Relaxed point defects in NiZrB2O6 (R-3)

Each is one defect in a periodic cell, named by the atoms that it adds and removes. Nearby atoms may have rearranged, and its site needn't be the most stable one. Unless it was free, the lattice is the bulk crystal's, which may come from another functional.

One O vacancy (B24Ni12O71Zr12), relaxed in r2SCAN+U:
119
Lattice="7.111 6.8426 -5.0143 -2.3703 9.5796 5.0143 9.4814 -16.4222 0" pbc="T T T"
O 14.913 -9.4 -3.788
B 14.225 -8.208 -3.808
O 14.921 -7.02 -3.758
O 12.539 -5.296 -3.773
B 11.855 -4.101 -3.807
O 12.547 -2.91 -3.776
O 10.173 -1.187 -3.773
B 9.489 0.008 -3.803
O 10.179 1.199 -3.769
O 7.8 2.909 -3.781
B 7.114 4.1 -3.813
O 7.797 5.296 -3.777
Zr 11.859 -6.844 -2.508
Zr 9.485 -2.735 -2.507
Zr 7.111 1.362 -2.518
Zr 4.749 5.471 -2.517
Zr 9.438 5.525 -2.489
Zr 7.122 9.506 -2.494
O 13.565 -6.7 -1.257
O 6.129 2.755 -1.254
O 3.759 6.839 -1.255
O 8.407 6.945 -1.254
O 10.866 -13.686 -1.249
O 11.168 -10.766 -1.235
O 8.477 -9.584 -1.237
B 11.864 -9.576 -1.208
O 11.173 -8.384 -1.238
O 8.796 -6.666 -1.238
O 6.111 -5.477 -1.241
B 9.487 -5.475 -1.208
O 10.865 -5.479 -1.243
O 8.8 -4.282 -1.24
O 13.567 -4.31 -1.248
O 6.426 -2.557 -1.23
O 11.168 -2.562 -1.243
O 3.751 -1.371 -1.239
B 7.117 -1.367 -1.205
O 8.494 -1.367 -1.24
B 11.856 -1.369 -1.212
O 13.233 -1.376 -1.242
O 6.431 -0.172 -1.239
O 11.172 -0.174 -1.243
O 4.064 1.553 -1.246
O 8.786 1.565 -1.248
B 4.751 2.747 -1.215
O 10.855 2.744 -1.233
B 9.478 2.756 -1.211
O 4.061 3.939 -1.241
O 8.794 3.955 -1.239
O 6.383 5.774 -1.243
B 7.015 7.007 -1.223
B 4.769 10.917 -1.218
O 6.148 10.895 -1.233
Ni 4.861 8.172 -0.069
Ni 7.112 -12.311 0.002
Ni 4.736 -8.195 0.007
Ni 9.486 -8.223 0.004
Ni 2.379 -4.099 0.006
Ni 7.107 -4.101 0.006
Ni 11.861 -4.112 -0.007
Ni 4.748 0.004 0.002
Ni 9.484 0.008 -0.005
Ni 2.371 4.106 0.002
Ni 7.111 4.14 -0.011
B 9.485 -10.98 1.232
O 7.798 -8.039 1.241
O 5.738 -6.832 1.246
B 7.115 -6.842 1.212
O 10.484 -6.847 1.233
O 7.808 -5.652 1.24
O 5.41 -3.914 1.249
O 10.17 -3.926 1.235
B 4.724 -2.715 1.229
O 8.105 -2.729 1.239
B 9.482 -2.731 1.205
O 10.172 -1.539 1.233
O 3.063 0.182 1.236
O 7.8 0.185 1.24
O 1.004 1.377 1.199
B 2.383 1.376 1.188
O 5.739 1.385 1.236
B 7.117 1.381 1.205
O 10.479 1.377 1.231
O 3.071 2.565 1.233
O 7.81 2.571 1.236
O 5.432 4.284 1.23
O 3.367 5.475 1.238
B 4.742 5.475 1.209
O 8.108 5.487 1.233
O 0.7 6.632 1.247
O 3.07 8.379 1.234
B 2.383 9.568 1.197
O 5.744 9.58 1.23
O 3.068 10.765 1.226
O 3.367 13.683 1.228
O 8.108 -10.959 1.251
O 3.348 -2.701 1.271
O 5.432 -1.532 1.252
O 0.679 4.239 1.272
O 5.435 6.665 1.256
Zr 7.116 -9.588 2.507
Zr 4.743 -5.461 2.512
Zr 9.495 -5.474 2.499
Zr 7.117 -1.358 2.509
Zr 4.748 2.746 2.508
Zr 2.385 6.857 2.5
O 6.423 -5.287 3.775
B 7.119 -4.098 3.804
O 6.434 -2.903 3.781
O 4.026 -1.177 3.784
B 4.73 0.006 3.806
O 4.049 1.204 3.77
O 1.665 2.927 3.779
B 2.363 4.119 3.807
O 1.688 5.315 3.783
O -0.69 7.021 3.777
B 0.005 8.211 3.805
O -0.679 9.407 3.769
Ni 7.113 -6.843 4.996
